Relaxed structures: P63/mmc Zr(0001) on R-3 BaSnF6(01-12)

11 cells of Zr(0001) on 3 of BaSnF6(01-12), with [5-4-10] along [2-201]; the film is strained by +4.6% and +2.7% in the plane and −2.4% along its normal. The learned potential PET-MAD placed the film on the substrate, for up to three pairs of terminations. DFT then relaxed up to 6 Å on each side of the interface, with the rest of the substrate held and the rest of the film rigid, and the same atoms of each slab alone.

The interface (Ba18F108Sn18Zr55), relaxed in r2SCAN+rVV10:
199
Lattice="4.8797 7.32 0 -9.7594 7.32 0 0 0 44.8" pbc="T T F"
F -6.445 6.936 6.926
F -1.565 6.936 6.926
F 3.314 6.936 6.926
F 0.232 1.645 7.919
F -4.647 8.965 7.919
F 0.232 8.965 7.919
F -4.201 5.899 8.19
F 0.679 5.899 8.19
F -4.201 13.219 8.19
Sn -5.532 7.311 8.571
Sn -0.653 7.311 8.571
Sn 4.227 7.311 8.571
Ba -3.043 3.636 8.87
Ba 1.837 3.636 8.87
Ba -3.043 10.956 8.87
F -7.046 8.46 9.238
F -2.166 8.46 9.238
F 2.714 8.46 9.238
F -6.557 5.864 9.554
F -1.677 5.864 9.554
F 3.203 5.864 9.554
F -0.685 3.308 10.125
F -5.565 10.628 10.125
F -0.685 10.628 10.125
F 0.084 0.346 10.398
F -4.796 7.666 10.398
F 0.084 7.666 10.398
F -3.935 5.145 11.092
F 0.944 5.145 11.092
F -3.935 12.465 11.092
F -3.341 2.564 11.423
F 1.539 2.564 11.423
F -3.341 9.884 11.423
Ba -7.311 7.314 11.842
Ba -2.431 7.314 11.842
Ba 2.449 7.314 11.842
Sn -0.016 3.664 11.962
Sn -4.896 10.984 11.962
Sn -0.016 10.984 11.962
F -1.595 4.735 12.444
F -6.475 12.055 12.444
F -1.595 12.055 12.444
F -0.954 2.158 12.813
F -5.834 9.478 12.813
F -0.954 9.478 12.813
F -4.951 6.905 13.296
F -0.071 6.905 13.296
F -4.951 14.225 13.296
F -4.203 4.075 13.754
F 0.676 4.075 13.754
F -4.203 11.395 13.754
F -8.2 8.822 14.237
F -3.32 8.822 14.237
F 1.56 8.822 14.237
F -7.577 6.233 14.596
F -2.698 6.233 14.596
F 2.182 6.233 14.596
Ba -1.832 3.66 15.109
Sn -9.151 7.32 15.109
Sn -4.272 7.32 15.109
Sn 0.608 7.32 15.109
Ba -6.712 10.98 15.109
Ba -1.832 10.98 15.109
F -0.966 1.087 15.623
F -5.846 8.407 15.623
F -0.966 8.407 15.623
F -5.223 5.818 15.982
F -0.343 5.818 15.982
F -5.223 13.138 15.982
F 0.54 3.245 16.465
F -4.34 10.565 16.465
F 0.54 10.565 16.465
F -8.472 7.735 16.923
F -3.593 7.735 16.923
F 1.287 7.735 16.923
F -2.71 5.162 17.406
F 2.17 5.162 17.406
F -2.71 12.482 17.406
F -2.087 2.573 17.765
F -6.967 9.893 17.765
F -2.087 9.893 17.765
Sn -3.661 3.66 18.279
Sn 1.219 3.66 18.279
Ba -6.101 7.32 18.279
Ba -1.221 7.32 18.279
Ba 3.659 7.32 18.279
Sn -3.661 10.98 18.279
F -5.235 4.747 18.792
F -0.356 4.747 18.792
F -5.235 12.067 18.792
F 0.267 2.158 19.151
F -4.613 9.478 19.151
F 0.267 9.478 19.151
F -8.609 6.905 19.634
F -3.729 6.905 19.634
F 1.15 6.905 19.634
F -2.982 4.075 20.092
F 1.898 4.075 20.092
F -2.982 11.395 20.092
F -6.994 8.844 20.615
F -2.097 8.818 20.593
F 2.798 8.793 20.594
F -1.429 6.237 20.92
F 3.388 6.201 21.018
F -6.354 6.292 20.959
Sn -7.943 7.347 21.449
Sn -3.024 7.291 21.406
Sn 1.818 7.3 21.437
Ba -0.659 3.646 21.503
Ba -0.698 11.049 21.497
Ba -5.449 10.953 21.59
F -4.577 8.385 21.938
F 0.314 8.472 21.89
F 0.224 1.078 21.99
F -3.923 5.757 22.238
F -3.977 13.143 22.303
F 0.829 5.857 22.376
F 1.776 3.236 22.793
F -3.077 10.59 23.144
F -2.347 7.588 23.229
F -7.347 7.736 23.318
F 2.489 7.724 23.266
F -2.467 3.501 23.395
F -6.125 5.24 23.742
F -0.695 9.973 23.837
F -6.263 12.387 23.957
F -5.705 9.809 24.07
Ba 4.773 7.253 24.492
Ba -4.818 7.374 24.484
Ba -0.069 7.502 24.489
Sn -7.376 10.804 24.766
Sn -2.115 11.024 24.97
F -1.177 2.239 25.335
Sn -3.162 3.247 25.418
F -1.321 5.627 25.557
F -2.165 8.804 25.588
F 1.313 6.001 26.416
F 0.838 1.56 26.459
F -5.832 6.015 26.506
F -3.147 6.937 26.729
F -8.517 6.403 26.828
F 3.376 7.428 26.849
F -5.975 11.973 26.895
F -0.196 4.011 27.217
Zr -1.028 2.085 27.645
Zr -1.82 5.463 27.589
Zr -2.19 8.875 27.764
Zr 1.828 4.31 27.897
Zr -2.339 12.192 27.899
Zr -4.101 3.259 28.003
Zr 1.315 7.469 28.001
Zr -7.641 8.278 28.058
Zr -5.033 10.18 28.058
Zr -4.761 6.899 28.179
Zr -5.313 13.505 28.351
Zr -0.894 7.304 30.213
Zr 0.176 0.906 30.427
Zr -3.409 5.229 30.358
Zr 2.015 9.266 30.422
Zr -6.893 10.089 30.431
Zr -1.164 10.545 30.359
Zr -0.342 4.071 30.468
Zr 2.256 5.943 30.487
Zr -6.681 6.553 30.48
Zr -3.868 8.64 30.492
Zr -4.152 11.823 30.483
Zr -1.033 2.154 32.939
Zr -4.139 3.485 32.939
Zr 1.628 4.15 32.939
Zr -1.477 5.481 32.939
Zr -4.582 6.812 32.939
Zr 1.185 7.478 32.939
Zr -7.687 8.143 32.939
Zr -1.921 8.809 32.939
Zr -5.026 10.14 32.939
Zr -2.364 12.136 32.939
Zr -5.469 13.467 32.939
Zr 0.144 0.643 35.507
Zr -0.3 3.971 35.507
Zr -3.405 5.301 35.507
Zr 2.362 5.967 35.507
Zr -6.51 6.632 35.507
Zr -0.743 7.298 35.507
Zr -3.848 8.629 35.507
Zr 1.918 9.294 35.507
Zr -6.954 9.96 35.507
Zr -1.187 10.625 35.507
Zr -4.292 11.956 35.507
Zr -1.026 2.176 37.878
Zr -4.132 3.507 37.878
Zr 1.635 4.172 37.878
Zr -1.47 5.503 37.878
Zr -4.575 6.834 37.878
Zr 1.192 7.499 37.878
Zr -7.681 8.165 37.878
Zr -1.914 8.83 37.878
Zr -5.019 10.161 37.878
Zr -2.357 12.158 37.878
Zr -5.463 13.489 37.878

The strained slab of P63/mmc Zr(0001) alone (Zr55), relaxed in r2SCAN+rVV10:
55
Lattice="4.8797 7.32 0 -9.7594 7.32 0 0 0 23.04" pbc="T T F"
Zr -1.176 2.205 6.611
Zr -4.285 3.544 6.609
Zr 1.487 4.206 6.61
Zr -1.626 5.538 6.611
Zr -4.723 6.862 6.611
Zr 1.038 7.531 6.611
Zr -7.837 8.202 6.61
Zr -2.066 8.864 6.61
Zr -5.173 10.194 6.608
Zr -2.51 12.189 6.611
Zr -5.614 13.522 6.61
Zr 0.001 0.676 8.974
Zr -0.442 4.005 8.975
Zr -3.548 5.335 8.973
Zr 2.219 6.001 8.974
Zr -6.655 6.667 8.975
Zr -0.889 7.332 8.974
Zr -3.991 8.662 8.974
Zr 1.775 9.329 8.974
Zr -7.097 9.994 8.974
Zr -1.328 10.659 8.975
Zr -4.437 11.99 8.974
Zr -1.168 2.175 11.525
Zr -4.273 3.506 11.525
Zr 1.494 4.172 11.525
Zr -1.611 5.503 11.525
Zr -4.717 6.834 11.525
Zr 1.05 7.499 11.525
Zr -7.822 8.165 11.525
Zr -2.055 8.83 11.525
Zr -5.16 10.161 11.525
Zr -2.499 12.157 11.525
Zr -5.604 13.488 11.525
Zr 0.009 0.665 14.092
Zr -0.434 3.992 14.092
Zr -3.539 5.323 14.092
Zr 2.228 5.988 14.092
Zr -6.645 6.654 14.092
Zr -0.878 7.319 14.092
Zr -3.983 8.65 14.092
Zr 1.784 9.316 14.092
Zr -7.088 9.981 14.092
Zr -1.321 10.646 14.092
Zr -4.427 11.977 14.092
Zr -1.161 2.197 16.464
Zr -4.266 3.528 16.464
Zr 1.501 4.194 16.464
Zr -1.605 5.525 16.464
Zr -4.71 6.855 16.464
Zr 1.057 7.521 16.464
Zr -7.815 8.186 16.464
Zr -2.048 8.852 16.464
Zr -5.154 10.183 16.464
Zr -2.492 12.179 16.464
Zr -5.597 13.51 16.464
